Relaxed point defects in Li2Mg3Ge2Se8 (P21/m)

Each is one defect in a periodic cell, named by the atoms that it adds and removes. Nearby atoms may have rearranged, and its site needn't be the most stable one. Unless it was free, the lattice is the bulk crystal's, which may come from another functional.

One interstitial Ge atom (Ge9Li8Mg12Se32, charge +2), relaxed in r2SCAN:
61
Lattice="-0.0181 7.8509 -6.3641 -0.0181 -7.8509 -6.3641 -13.6592 0 -0.1108" pbc="T T T"
Ge -1.733 0.367 -12.181
Se -4.248 0.254 -11.332
Se -11.21 0.158 -11.151
Se -7.692 1.886 -11.213
Se -8.073 -1.944 -10.958
Li -12.764 -1.826 -11.016
Se -0.939 2.267 -10.616
Ge -12.314 1.985 -10.098
Mg -6.878 -3.903 -9.56
Mg -10.359 -2.031 -9.506
Mg -7.058 0.002 -9.432
Mg -3.493 2.088 -9.434
Ge -1.399 -1.958 -8.849
Se -12.825 -1.942 -8.234
Se -5.812 1.979 -8.211
Li -1.021 1.963 -8.051
Se -12.822 5.681 -8.14
Se -2.506 -3.868 -7.953
Se -9.094 -3.823 -7.98
Se -5.895 -1.932 -7.959
Se -9.205 4.052 -7.975
Se -9.221 -0.179 -7.921
Se -2.509 -0.107 -7.873
Se -2.438 4.002 -7.87
Se -12.405 -5.724 -7.832
Se -12.3 1.834 -7.783
Ge -8.031 -1.975 -6.924
Ge -8.127 5.878 -6.929
Mg -3.906 5.741 -6.536
Mg -9.864 -5.817 -6.38
Li -0.355 -4.066 -6.44
Mg -10.009 1.983 -6.382
Li -13.504 3.84 -6.446
Mg -3.705 -1.943 -6.289
Li -0.221 0.109 -6.198
Ge -5.558 -5.788 -5.899
Ge -5.796 1.97 -5.872
Li -12.395 -2.024 -5.673
Se -1.223 -2.012 -5.026
Se -4.709 3.848 -4.875
Se -11.307 3.874 -4.851
Se -1.51 5.852 -4.881
Se -11.159 -4.089 -4.807
Se -11.303 0.183 -4.767
Se -4.665 0.184 -4.825
Se -7.894 1.985 -4.783
Se -4.59 -3.966 -4.742
Se -8.135 -1.957 -4.598
Se -0.967 2.066 -4.626
Ge -12.431 2.049 -3.818
Mg -3.399 2.104 -3.429
Mg -6.921 0.021 -3.25
Mg -6.948 -3.896 -3.241
Mg -10.506 -2.012 -3.17
Ge -1.268 -2.095 -2.697
Se -2.782 -0.398 -2.026
Li -1.051 1.547 -1.962
Se -5.619 1.981 -1.854
Se -6.011 -1.917 -1.646
Se -9.214 -0.122 -1.601
Li -11.801 -0.154 -0.874

One interstitial Ge atom (Ge9Li8Mg12Se32, charge +3, atomic moments summing to 0.7 μB), relaxed in r2SCAN:
61
Lattice="-0.0181 7.8509 -6.3641 -0.0181 -7.8509 -6.3641 -13.6592 0 -0.1108" pbc="T T T"
Ge -1.941 0.202 -11.964
Se -4.42 0.178 -11.273
Se -11.318 0.201 -11.202
Se -7.737 1.914 -11.189
Se -8.153 -1.911 -10.975
Ge -12.471 1.999 -10.159
Mg -6.988 -3.89 -9.577
Mg -10.511 -1.949 -9.529
Mg -7.024 0.016 -9.449
Mg -3.42 2.131 -9.45
Ge -1.293 -1.941 -8.8
Se -5.74 1.987 -8.188
Se -12.782 -1.927 -8.055
Se -12.739 5.722 -8.114
Se -9.182 -3.768 -8.002
Se -5.941 -1.934 -7.977
Se -9.231 -0.12 -7.982
Se -9.187 4.063 -8.012
Se -12.372 -5.654 -7.915
Se -2.472 -3.808 -7.907
Se -2.539 -0.119 -7.948
Se -2.453 4.085 -7.867
Se -12.477 1.853 -7.848
Li -1.306 1.95 -7.235
Ge -8.086 -1.938 -6.963
Ge -8.136 5.899 -6.94
Li -0.212 -3.941 -6.521
Mg -10.055 1.99 -6.473
Li -13.398 3.824 -6.541
Mg -4.012 5.711 -6.513
Mg -9.874 -5.76 -6.379
Mg -3.793 -1.906 -6.323
Li -13.664 0.005 -6.347
Ge -5.624 -5.778 -5.899
Ge -5.797 1.979 -5.849
Li -12.693 6.084 -5.451
Li -12.486 -2.014 -5.441
Se -1.303 -1.932 -4.904
Se -11.318 3.904 -4.916
Se -11.248 -4.078 -4.808
Se -4.586 -3.988 -4.764
Se -11.321 0.203 -4.82
Se -4.615 0.213 -4.789
Se -7.919 1.979 -4.82
Se -4.775 3.885 -4.84
Se -1.453 5.724 -4.832
Se -8.113 -1.951 -4.632
Se -1.011 2.047 -4.629
Se -1.043 -5.509 -4.524
Ge -12.427 2.086 -3.887
Mg -3.442 2.22 -3.374
Mg -6.925 0.041 -3.28
Mg -6.924 -3.903 -3.236
Mg -10.398 -1.998 -3.217
Ge -1.212 -2.025 -2.591
Li -1.028 1.819 -1.938
Se -5.653 2.003 -1.849
Se -6.017 -1.903 -1.682
Se -2.582 -0.215 -1.725
Se -9.188 -0.08 -1.624
Li -11.702 -0.04 -1.045

One interstitial Ge atom (Ge9Li8Mg12Se32, charge +1, atomic moments summing to 0.7 μB), relaxed in r2SCAN:
61
Lattice="-0.0181 7.8509 -6.3641 -0.0181 -7.8509 -6.3641 -13.6592 0 -0.1108" pbc="T T T"
Ge -1.881 0.521 -12.318
Se -4.327 0.26 -11.336
Se -7.729 1.908 -11.187
Se -11.187 0.154 -11.119
Se -8.099 -1.942 -10.939
Li -12.81 -1.781 -10.865
Se -0.89 2.245 -10.645
Ge -12.294 1.984 -10.084
Mg -6.866 -3.89 -9.569
Mg -10.405 -2.049 -9.413
Mg -7.031 0.004 -9.449
Mg -3.48 2.001 -9.421
Ge -1.451 -2.069 -8.902
Se -12.782 -1.919 -8.193
Se -5.814 1.99 -8.201
Se -12.803 5.665 -8.213
Li -0.993 1.897 -8.111
Se -9.064 -3.827 -7.964
Se -5.865 -1.929 -7.956
Se -9.2 4.062 -7.968
Se -9.183 -0.167 -7.908
Se -2.508 -0.092 -7.854
Se -2.413 3.943 -7.913
Se -12.399 -5.764 -7.831
Se -2.528 -4.083 -7.799
Se -12.283 1.877 -7.766
Ge -8.001 -1.969 -6.923
Ge -8.119 5.882 -6.913
Li -0.309 -4.077 -6.458
Li -13.584 3.918 -6.473
Mg -3.793 5.711 -6.548
Mg -9.884 -5.828 -6.379
Mg -10.011 1.998 -6.368
Mg -3.657 -1.964 -6.294
Li -0.269 0.105 -6.229
Ge -5.598 -5.761 -5.882
Ge -5.776 1.968 -5.861
Li -12.375 -2.004 -5.709
Se -1.199 -2.03 -5.057
Se -1.472 6.082 -5.12
Se -4.69 3.859 -4.87
Se -11.151 -4.089 -4.819
Se -11.295 0.196 -4.771
Se -4.657 0.189 -4.801
Se -7.884 1.994 -4.779
Se -11.329 3.897 -4.828
Se -4.605 -3.96 -4.712
Se -8.119 -1.949 -4.592
Se -0.97 2.092 -4.626
Ge -12.439 2.055 -3.822
Mg -3.418 2.137 -3.358
Mg -6.934 -3.882 -3.216
Mg -10.498 -2.002 -3.193
Mg -6.915 0.017 -3.236
Ge -1.264 -2.137 -2.734
Se -2.793 -0.446 -2.101
Li -1.062 1.541 -1.992
Se -5.676 1.974 -1.841
Se -5.989 -1.915 -1.605
Se -9.222 -0.131 -1.594
Li -11.854 -0.199 -0.813

Se in place of one Li atom (Ge8Li7Mg12Se33, charge +1), relaxed in r2SCAN:
60
Lattice="-0.0181 7.8509 -6.3641 -0.0181 -7.8509 -6.3641 -13.6592 0 -0.1108" pbc="T T T"
Se -4.569 0.105 -11.225
Se -0.844 1.882 -11.062
Se -8.124 -1.962 -10.974
Se -10.872 0.302 -10.877
Ge -12.308 2 -10.126
Mg -3.313 1.907 -9.686
Mg -6.853 -0.022 -9.608
Mg -10.377 -2.021 -9.377
Ge -1.175 -1.94 -8.98
Se -5.662 1.969 -8.259
Se -2.421 -3.785 -8.099
Se -12.703 -1.964 -8.079
Se -9.058 -3.833 -7.961
Se -5.853 -1.978 -8.004
Se -2.413 -0.148 -8.025
Se -2.481 4.012 -8.044
Se -9.185 4.075 -7.994
Se -5.959 5.892 -7.997
Se -9.072 -0.154 -7.935
Se -12.471 -5.854 -7.832
Se -12.442 2.038 -7.806
Li -1.504 -6.169 -7.45
Li -1.23 1.991 -7.387
Ge -7.96 -1.973 -6.92
Ge -8.071 5.891 -6.947
Mg -3.789 5.874 -6.462
Mg -9.911 -5.869 -6.385
Li -0.152 -3.973 -6.435
Mg -3.679 -1.978 -6.41
Li -0.02 0.003 -6.369
Mg -10.016 1.981 -6.437
Li -13.532 3.975 -6.412
Ge -5.626 -5.886 -5.905
Ge -5.736 1.976 -5.93
Li -12.466 -1.982 -5.465
Li -12.197 6.172 -5.384
Se -1.253 -2.034 -5.042
Se -1.226 5.853 -5.017
Se -7.735 -5.89 -4.851
Se -4.514 -4.072 -4.855
Se -4.625 0.158 -4.913
Se -4.637 3.834 -4.887
Se -11.219 -4.004 -4.805
Se -11.282 0.153 -4.821
Se -7.841 1.982 -4.842
Se -0.991 1.97 -4.771
Se -11.273 3.791 -4.749
Se -8.033 -1.966 -4.593
Ge -12.521 1.946 -3.868
Mg -3.315 2.022 -3.471
Mg -6.84 -3.924 -3.242
Mg -10.38 -1.9 -3.163
Mg -6.844 0.024 -3.239
Mg -6.838 3.928 -3.242
Ge -1.39 -1.995 -2.722
Se -2.821 -0.294 -1.969
Se -5.571 1.966 -1.879
Se -12.852 -1.881 -1.783
Se -9.128 -0.098 -1.622
Se 0 -0.004 -0.004

Se in place of one Li atom (Ge8Li7Mg12Se33, charge +3), relaxed in r2SCAN:
60
Lattice="-0.0181 7.8509 -6.3641 -0.0181 -7.8509 -6.3641 -13.6592 0 -0.1108" pbc="T T T"
Se -11.434 0.164 -11.307
Se -4.619 0.086 -11.221
Se -7.813 1.953 -11.193
Se -8.149 -1.961 -10.994
Ge -12.538 2.053 -10.232
Mg -3.413 1.886 -9.666
Mg -6.873 -0.026 -9.614
Mg -10.374 -2.148 -9.448
Ge -1.199 -1.892 -8.916
Se -5.661 1.948 -8.211
Se -12.693 -1.978 -8.107
Se -9.169 -0.161 -8.058
Se -9.062 -3.861 -7.985
Se -2.489 -3.684 -8.045
Se -5.9 -1.96 -8.006
Se -2.45 -0.12 -7.987
Se -9.146 4.072 -8.027
Se -2.463 4.067 -8.002
Se -12.674 5.85 -8.001
Se -12.456 -5.847 -7.908
Se -12.501 1.968 -7.928
Li -1.282 -5.739 -7.577
Li -1.312 1.965 -7.356
Ge -8.021 -1.957 -6.973
Ge -8.043 5.893 -6.962
Li -13.673 -3.875 -6.513
Mg -9.922 1.936 -6.499
Mg -9.871 -5.879 -6.446
Mg -3.783 -1.939 -6.36
Li -0.025 -0.009 -6.371
Li -13.624 3.846 -6.446
Mg -3.836 5.872 -6.418
Se -0.027 7.837 -6.372
Ge -5.668 -5.896 -5.894
Ge -5.69 1.953 -5.884
Li -12.403 -1.969 -5.486
Li -12.446 5.732 -5.237
Se -1.032 -5.874 -4.851
Se -11.252 -4.079 -4.854
Se -1.206 -1.998 -4.929
Se -11.262 0.115 -4.869
Se -7.812 1.953 -4.852
Se -4.654 3.861 -4.877
Se -1.258 5.819 -4.944
Se -4.563 -4.073 -4.832
Se -4.535 0.16 -4.801
Se -11.227 3.674 -4.809
Se -1.02 1.956 -4.746
Se -8.053 -1.953 -4.646
Ge -12.517 1.882 -3.936
Mg -3.339 2.16 -3.407
Mg -6.847 -3.929 -3.251
Mg -6.831 0.017 -3.25
Mg -10.306 -1.885 -3.184
Mg -6.846 3.921 -3.247
Ge -1.165 -2.076 -2.624
Se -5.558 1.954 -1.862
Se -5.9 -1.961 -1.67
Se -9.085 -0.09 -1.641
Se -2.265 -0.181 -1.548

Se in place of one Li atom (Ge8Li7Mg12Se33, charge -1), loosely relaxed in r2SCAN:
60
Lattice="-0.0181 7.8509 -6.3641 -0.0181 -7.8509 -6.3641 -13.6592 0 -0.1108" pbc="T T T"
Se -4.623 0.161 -11.242
Se -8.144 -1.935 -11.055
Se -0.868 1.733 -10.959
Se -10.923 0.383 -10.943
Li -13.356 -0.611 -10.784
Ge -12.374 2.128 -10.14
Mg -6.922 0.03 -9.67
Mg -3.296 1.935 -9.676
Mg -10.521 -2.089 -9.627
Ge -1.477 -2.016 -8.972
Se -12.873 -1.729 -8.368
Se -5.693 1.961 -8.249
Se -9.093 -3.784 -8.065
Se -5.901 -1.925 -8.058
Se -9.185 4.119 -8.062
Se -2.643 4.104 -8.132
Se -2.587 -3.818 -7.954
Se -9.172 -0.16 -8.037
Se -2.504 -0.088 -7.958
Se -12.471 -5.613 -7.912
Se -12.407 2.012 -7.824
Li -1.178 2.3 -7.268
Ge -8.02 -1.946 -7.001
Ge -8.089 5.952 -7.035
Mg -10.088 -5.843 -6.591
Mg -10.049 1.911 -6.477
Se -12.039 6.798 -6.525
Li -0.674 -4.316 -6.396
Mg -3.765 -1.93 -6.39
Li -0.172 0.037 -6.427
Mg -3.777 5.923 -6.438
Li -13.19 4.464 -6.027
Ge -5.695 -5.845 -5.919
Ge -5.707 1.961 -5.906
Li -12.521 -2.105 -5.805
Se -1.335 -2.045 -5.103
Se -7.833 -5.848 -4.928
Se -11.19 -3.997 -4.909
Se -11.378 0.059 -4.897
Se -7.842 1.974 -4.895
Se -4.603 3.785 -4.877
Se -1.572 5.76 -4.915
Se -4.614 -4.04 -4.833
Se -4.589 0.151 -4.834
Se -11.166 3.642 -4.785
Se -8.047 -1.932 -4.67
Se -0.965 1.97 -4.748
Ge -12.485 1.93 -3.842
Mg -6.897 -3.918 -3.264
Mg -10.433 -1.847 -3.264
Mg -6.811 0.039 -3.27
Mg -3.161 1.977 -3.286
Mg -6.838 3.943 -3.302
Ge -1.375 -1.99 -2.77
Se -12.83 -2.403 -2.124
Se -5.582 1.995 -1.892
Se -9.043 -0.015 -1.772
Se -5.916 -1.951 -1.66
Se -2.417 -0.157 -1.703
Li -0.298 0.467 -0.478

Se in place of one Li atom (Ge8Li7Mg12Se33, charge -3), loosely relaxed in r2SCAN:
60
Lattice="-0.0181 7.8509 -6.3641 -0.0181 -7.8509 -6.3641 -13.6592 0 -0.1108" pbc="T T T"
Li -13.608 -0.03 -12.678
Se -11.313 0.12 -11.164
Se -4.556 0.133 -11.192
Se -0.996 1.965 -11.076
Se -8.1 -1.932 -10.978
Ge -12.528 1.964 -10.147
Mg -6.825 -0.022 -9.618
Mg -10.475 -1.962 -9.545
Mg -3.267 1.966 -9.416
Ge -1.191 -2.242 -9.152
Se -2.38 -0.426 -8.282
Se -5.808 1.964 -8.282
Se -2.381 4.358 -8.281
Se -12.7 -2.15 -8.231
Se -2.391 -3.95 -7.964
Se -9.093 -3.783 -7.973
Se -5.856 -1.956 -7.968
Se -9.124 -0.149 -8.013
Se -9.123 4.079 -8.012
Se -5.855 5.886 -7.968
Se -12.452 1.962 -7.824
Se -12.268 -5.888 -7.736
Li -1.055 -5.883 -7.405
Ge -7.982 -1.951 -6.955
Ge -7.982 5.882 -6.955
Se -2.894 1.967 -6.668
Li -0.657 0.415 -6.621
Li -0.649 3.52 -6.627
Mg -9.997 -5.887 -6.372
Mg -3.553 -1.944 -6.395
Mg -9.88 1.964 -6.405
Mg -3.553 5.877 -6.395
Li -13.587 -3.891 -6.31
Ge -5.63 -5.886 -5.882
Ge -5.237 1.965 -5.93
Li -12.359 -1.59 -5.81
Li -12.36 5.528 -5.804
Se -1.113 -1.737 -5.144
Se -1.115 5.671 -5.144
Se -7.788 -5.885 -4.859
Se -7.614 1.964 -4.931
Se -4.539 -4.054 -4.83
Se -11.294 -4.043 -4.8
Se -4.652 -0.042 -4.662
Se -11.019 0.197 -4.747
Se -11.018 3.735 -4.749
Se -4.653 3.973 -4.662
Se -8.082 -1.989 -4.614
Se -0.745 1.968 -4.536
Ge -12.28 1.967 -3.711
Mg -6.807 -3.899 -3.254
Mg -6.891 0.024 -3.255
Mg -3.204 1.967 -3.346
Mg -6.892 3.906 -3.255
Mg -10.457 -1.96 -3.181
Ge -1.173 -1.678 -2.788
Se -12.682 -1.779 -1.865
Se -5.636 1.965 -1.846
Se -9.076 -0.138 -1.609
Se -2.37 0.031 -1.6

Se in place of one Li atom (Ge8Li7Mg12Se33, charge +2, atomic moments summing to 0.7 μB), relaxed in r2SCAN:
60
Lattice="-0.0181 7.8509 -6.3641 -0.0181 -7.8509 -6.3641 -13.6592 0 -0.1108" pbc="T T T"
Se -4.587 0.085 -11.23
Se -7.782 1.954 -11.201
Se -0.93 1.911 -11.121
Se -8.121 -1.966 -10.986
Se -11.089 0.222 -11.048
Ge -12.409 2.008 -10.166
Mg -3.355 1.893 -9.684
Mg -6.848 -0.024 -9.609
Mg -10.371 -2.056 -9.432
Ge -1.191 -1.931 -8.952
Se -5.649 1.957 -8.232
Se -2.449 -3.753 -8.069
Se -12.7 -1.986 -8.103
Se -9.075 -3.835 -7.98
Se -5.878 -1.973 -8.003
Se -9.11 -0.143 -7.999
Se -2.433 -0.145 -8.012
Se -2.476 4.038 -8.038
Se -9.171 4.07 -8.016
Se -12.466 -5.862 -7.866
Se -12.473 2.001 -7.851
Li -1.352 -5.961 -7.545
Li -1.278 1.976 -7.364
Ge -8.066 5.89 -6.958
Ge -7.995 -1.963 -6.949
Mg -9.986 1.962 -6.471
Mg -3.827 5.858 -6.454
Mg -9.886 -5.866 -6.407
Li -0.081 -3.941 -6.402
Mg -3.722 -1.97 -6.386
Li -0.031 -0.007 -6.376
Li -13.585 3.922 -6.442
Se -0.026 7.835 -6.372
Ge -5.645 -5.899 -5.897
Ge -5.71 1.957 -5.903
Li -12.432 -1.976 -5.491
Li -12.367 5.955 -5.271
Se -1.235 -2.021 -5.007
Se -1.248 5.838 -4.992
Se -4.594 0.135 -4.856
Se -7.83 1.967 -4.854
Se -4.632 3.83 -4.875
Se -4.54 -4.077 -4.842
Se -11.241 -4.047 -4.823
Se -11.275 0.137 -4.844
Se -1.009 1.97 -4.757
Se -11.263 3.743 -4.787
Se -8.062 -1.963 -4.621
Ge -12.521 1.918 -3.904
Mg -3.332 2.053 -3.422
Mg -6.846 -3.93 -3.247
Mg -10.356 -1.897 -3.171
Mg -6.859 0.019 -3.249
Mg -6.844 3.921 -3.246
Ge -1.301 -2.02 -2.693
Se -5.586 1.957 -1.868
Se -2.617 -0.23 -1.81
Se -5.931 -1.962 -1.658
Se -12.782 -1.932 -1.731
Se -9.12 -0.093 -1.628

Se in place of one Li atom (Ge8Li7Mg12Se33, charge -2, atomic moments summing to 0.7 μB), loosely relaxed in r2SCAN:
60
Lattice="-0.0181 7.8509 -6.3641 -0.0181 -7.8509 -6.3641 -13.6592 0 -0.1108" pbc="T T T"
Li -13.6 -0.018 -12.663
Se -11.307 0.119 -11.161
Se -4.563 0.135 -11.202
Se -0.99 1.965 -11.073
Se -8.089 -1.94 -10.987
Ge -12.513 1.964 -10.148
Mg -6.842 -0.022 -9.621
Mg -10.458 -1.956 -9.537
Mg -3.24 1.967 -9.494
Ge -1.166 -2.22 -9.1
Se -2.454 -0.425 -8.276
Se -5.765 1.965 -8.29
Se -2.451 4.359 -8.278
Se -12.702 -2.106 -8.185
Se -2.391 -3.928 -7.975
Se -9.093 -3.79 -7.981
Se -5.858 -1.964 -7.986
Se -9.118 -0.145 -8.013
Se -9.119 4.076 -8.012
Se -5.858 5.894 -7.986
Se -12.444 1.962 -7.828
Se -12.284 -5.888 -7.725
Li -1.067 -5.883 -7.402
Ge -7.986 -1.959 -6.963
Ge -7.986 5.89 -6.963
Se -2.805 1.965 -6.728
Li -0.582 0.389 -6.631
Li -0.576 3.545 -6.637
Mg -9.998 -5.886 -6.379
Mg -3.6 -1.996 -6.402
Mg -9.919 1.965 -6.423
Mg -3.6 5.927 -6.403
Li -13.578 -3.903 -6.295
Ge -5.636 -5.886 -5.896
Ge -5.345 1.964 -5.939
Li -12.372 -1.626 -5.734
Li -12.374 5.562 -5.727
Se -1.146 -1.783 -5.086
Se -1.149 5.716 -5.085
Se -7.785 -5.885 -4.865
Se -7.644 1.964 -4.934
Se -4.547 -4.055 -4.838
Se -11.289 -4.042 -4.795
Se -4.616 0.001 -4.73
Se -11.034 0.194 -4.737
Se -11.033 3.738 -4.739
Se -4.614 3.928 -4.731
Se -8.072 -1.98 -4.623
Se -0.732 1.967 -4.547
Ge -12.272 1.968 -3.696
Mg -3.183 1.965 -3.369
Mg -6.825 -3.898 -3.257
Mg -6.882 0.027 -3.262
Mg -6.881 3.903 -3.263
Mg -10.441 -1.964 -3.172
Ge -1.146 -1.697 -2.738
Se -5.61 1.966 -1.863
Se -12.684 -1.824 -1.818
Se -9.076 -0.131 -1.617
Se -2.371 0.01 -1.61

Se in place of one Li atom (Ge8Li7Mg12Se33, charge -4, atomic moments summing to 0.7 μB), loosely relaxed in r2SCAN:
60
Lattice="-0.0181 7.8509 -6.3641 -0.0181 -7.8509 -6.3641 -13.6592 0 -0.1108" pbc="T T T"
Li -13.614 -0.037 -12.679
Se -11.31 0.12 -11.163
Se -4.557 0.106 -11.23
Se -1.006 1.966 -11.062
Se -8.105 -1.933 -10.988
Ge -12.532 1.964 -10.146
Mg -6.826 -0.003 -9.649
Mg -10.455 -1.971 -9.548
Mg -3.326 1.966 -9.382
Ge -1.184 -2.274 -9.139
Se -5.833 1.965 -8.386
Se -2.395 -0.468 -8.319
Se -2.396 4.399 -8.321
Se -12.678 -2.141 -8.239
Se -9.09 -3.786 -7.987
Se -5.863 -1.94 -7.969
Se -9.144 -0.128 -8
Se -9.143 4.057 -8
Se -5.862 5.87 -7.97
Se -2.358 -3.968 -7.924
Se -12.466 1.962 -7.826
Se -12.253 -5.888 -7.743
Li -1.026 -5.884 -7.396
Ge -7.992 -1.943 -6.967
Ge -7.991 5.873 -6.968
Se -2.864 1.967 -6.724
Li -0.715 0.437 -6.625
Li -0.709 3.499 -6.63
Mg -9.994 -5.886 -6.4
Mg -3.562 -1.905 -6.371
Mg -3.562 5.837 -6.372
Li -13.593 -3.882 -6.312
Mg -9.843 1.965 -6.334
Ge -5.615 -5.885 -5.883
Ge -5.21 1.965 -5.921
Li -12.37 -1.593 -5.828
Li -12.37 5.53 -5.821
Se -1.093 -1.731 -5.134
Se -1.096 5.665 -5.133
Se -7.811 -5.886 -4.92
Se -4.539 -4.025 -4.865
Se -11.292 -4.043 -4.799
Se -7.72 1.965 -4.802
Se -11.054 3.752 -4.751
Se -11.054 0.178 -4.749
Se -8.088 -1.988 -4.623
Se -4.57 -0.13 -4.572
Se -4.571 4.061 -4.572
Se -0.754 1.968 -4.512
Ge -12.29 1.965 -3.721
Mg -6.808 -3.918 -3.286
Mg -6.849 0.021 -3.281
Mg -3.219 1.966 -3.339
Mg -6.85 3.909 -3.281
Mg -10.438 -1.95 -3.183
Ge -1.166 -1.646 -2.775
Se -12.661 -1.787 -1.872
Se -5.624 1.965 -1.843
Se -9.071 -0.135 -1.624
Se -2.337 0.05 -1.56

Se in place of one Mg atom (Ge8Li8Mg11Se33, charge +2), relaxed in r2SCAN:
60
Lattice="-0.0181 7.8509 -6.3641 -0.0181 -7.8509 -6.3641 -13.6592 0 -0.1108" pbc="T T T"
Se -11.279 0.14 -11.187
Se -4.643 0.101 -11.169
Se -7.856 1.944 -11.178
Se -8.108 -1.979 -10.978
Ge -12.51 1.956 -10.221
Mg -3.183 1.981 -9.705
Se -6.858 -0.003 -9.609
Mg -10.528 -1.992 -9.504
Ge -1.199 -1.96 -8.99
Se -5.601 1.973 -8.235
Se -12.725 -1.972 -8.064
Se -9.09 -3.813 -8.022
Se -2.463 -3.75 -8.024
Se -5.856 -1.948 -8.032
Se -9.067 -0.111 -8.041
Se -2.429 -0.144 -8.022
Se -9.107 4.091 -8.006
Se -2.426 4.054 -8.025
Se -5.854 5.893 -7.98
Se -12.511 -5.896 -7.918
Se -12.457 1.951 -7.893
Li -1.307 -5.881 -7.365
Li -1.254 1.952 -7.352
Ge -8.009 -1.999 -6.967
Ge -7.997 5.938 -7
Mg -10.18 -5.925 -6.529
Li -13.661 -0.004 -6.473
Mg -10.072 2.059 -6.462
Li -0.017 -3.926 -6.366
Li -0.017 3.924 -6.368
Mg -3.618 5.786 -6.384
Mg -3.518 -1.93 -6.319
Ge -5.683 -5.86 -5.879
Ge -5.696 1.909 -5.849
Li -12.388 -1.971 -5.476
Li -12.436 5.897 -5.497
Se -1.234 5.898 -4.954
Se -1.184 -1.956 -4.929
Se -11.221 0.167 -4.855
Se -7.838 1.953 -4.865
Se -0.967 -5.881 -4.78
Se -11.23 -4.104 -4.824
Se -4.6 -4.046 -4.826
Se -4.592 0.088 -4.813
Se -0.972 1.961 -4.772
Se -11.267 3.793 -4.822
Se -4.582 3.752 -4.84
Se -8.087 -1.966 -4.648
Ge -12.497 1.952 -3.881
Mg -3.206 1.937 -3.347
Mg -6.827 3.873 -3.257
Mg -6.842 -3.878 -3.222
Mg -6.838 -0.003 -3.243
Mg -10.466 -1.944 -3.134
Ge -1.177 -1.959 -2.602
Se -5.586 1.959 -1.834
Se -12.702 -1.963 -1.712
Se -9.083 -0.089 -1.67
Se -2.449 -0.172 -1.626
Li -0.016 0.002 -0.01

Se in place of one Mg atom (Ge8Li8Mg11Se33, charge -2), loosely relaxed in r2SCAN:
60
Lattice="-0.0181 7.8509 -6.3641 -0.0181 -7.8509 -6.3641 -13.6592 0 -0.1108" pbc="T T T"
Li -13.593 -0.038 -12.74
Se -11.212 0.106 -11.271
Se -4.672 0.069 -11.143
Se -0.916 1.938 -11.114
Se -8.09 -2.002 -11.036
Ge -12.429 1.94 -10.306
Mg -7.001 0.098 -9.767
Mg -6.721 -3.879 -9.571
Mg -10.438 -2.081 -9.583
Ge -1.092 -2.108 -8.941
Li -1.537 1.956 -8.727
Se -6.822 2.267 -8.275
Se -9.02 -3.837 -8.095
Se -12.608 -2.009 -8.094
Se -5.896 -1.798 -8.002
Se -2.388 -0.376 -8.039
Se -9.311 -0.232 -8.049
Se -12.534 1.947 -7.975
Se -9.353 4.123 -8.005
Se -2.445 4.242 -8.038
Se -5.879 5.814 -7.991
Se -12.396 -5.911 -7.895
Se -2.297 -3.884 -7.89
Se -4.605 1.741 -7.778
Li -1.115 -5.906 -7.252
Ge -8.034 -1.946 -7.031
Ge -8.032 5.834 -7.018
Mg -10.009 -5.909 -6.589
Li -0.346 0.129 -6.525
Mg -9.941 1.934 -6.486
Li -0.384 3.755 -6.53
Li -13.594 -3.926 -6.354
Mg -3.612 -2.023 -6.342
Mg -3.625 5.936 -6.308
Ge -5.557 -5.9 -5.855
Li -12.38 -1.831 -5.589
Ge -5.306 1.893 -5.579
Li -12.366 5.707 -5.603
Se -7.823 -5.821 -5.129
Se -11.201 -4.064 -4.902
Se -1.134 -1.913 -4.906
Se -1.125 5.804 -4.915
Se -4.498 -4.037 -4.846
Se -11.165 0.181 -4.827
Se -7.582 1.947 -4.836
Se -11.155 3.694 -4.822
Se -8.102 -1.847 -4.687
Se -0.929 1.939 -4.718
Se -4.396 3.866 -4.611
Se -4.382 -0.024 -4.539
Ge -12.46 1.941 -3.861
Mg -6.747 -3.757 -3.627
Mg -10.452 -1.909 -3.208
Mg -6.72 0.019 -3.14
Mg -3.089 1.938 -3.144
Ge -1.122 -1.883 -2.561
Se -5.485 1.988 -1.827
Se -12.622 -1.968 -1.731
Se -9.035 -0.141 -1.72
Se -2.293 -0.077 -1.491

Se in place of one Mg atom (Ge8Li8Mg11Se33, charge -4), loosely relaxed in r2SCAN:
60
Lattice="-0.0181 7.8509 -6.3641 -0.0181 -7.8509 -6.3641 -13.6592 0 -0.1108" pbc="T T T"
Se -11.44 0.171 -11.234
Se -4.597 0.054 -11.113
Se -7.707 1.976 -11.145
Se -8.239 -1.846 -10.47
Ge -12.713 1.966 -10.347
Mg -3.289 1.899 -9.672
Mg -6.859 -3.84 -9.413
Mg -6.804 0.037 -9.411
Mg -10.412 -2.623 -9.342
Ge -1.153 -1.976 -8.987
Se -9.244 4.058 -8.854
Se -9.163 0.43 -8.239
Se -12.672 -1.928 -8.058
Se -5.571 2.024 -8.111
Se -12.525 -5.906 -8.024
Se -9.095 -4.327 -7.995
Se -2.389 -3.77 -8.012
Se -2.394 -0.181 -7.991
Se -12.703 2.004 -8.047
Se -2.426 4.096 -7.995
Se -5.833 5.858 -7.956
Se -5.773 -1.956 -7.902
Li -1.262 -5.911 -7.47
Li -1.372 1.968 -7.308
Ge -8.207 -1.883 -7.127
Se -9.364 2.434 -7.112
Ge -8.093 5.447 -6.798
Li -13.646 -3.939 -6.553
Li -13.57 0.035 -6.578
Li -13.621 3.941 -6.58
Mg -9.984 -6.039 -6.351
Mg -3.712 -1.954 -6.356
Mg -3.762 5.853 -6.39
Ge -5.607 -5.928 -5.835
Ge -5.727 1.937 -5.738
Li -12.49 -1.968 -5.287
Li -12.507 5.92 -5.311
Se -11.48 -4.166 -5.066
Se -11.299 0.155 -4.951
Se -1.268 5.894 -4.951
Se -1.167 -5.905 -4.91
Se -1.259 -1.958 -4.938
Se -11.416 3.834 -4.891
Se -4.503 -4.068 -4.783
Se -4.532 0.102 -4.774
Se -1.048 1.941 -4.811
Se -4.592 3.828 -4.771
Se -8.077 -1.87 -4.579
Se -7.702 1.952 -4.476
Ge -12.52 1.944 -3.986
Mg -6.733 -3.795 -3.306
Mg -3.268 1.976 -3.346
Mg -10.324 -1.452 -3.128
Mg -6.847 -0.076 -3.028
Ge -1.164 -1.958 -2.604
Se -5.482 1.944 -1.785
Se -12.667 -1.953 -1.747
Se -2.419 -0.174 -1.638
Se -8.98 -0.217 -1.365
Li -13.576 0.02 -0.181
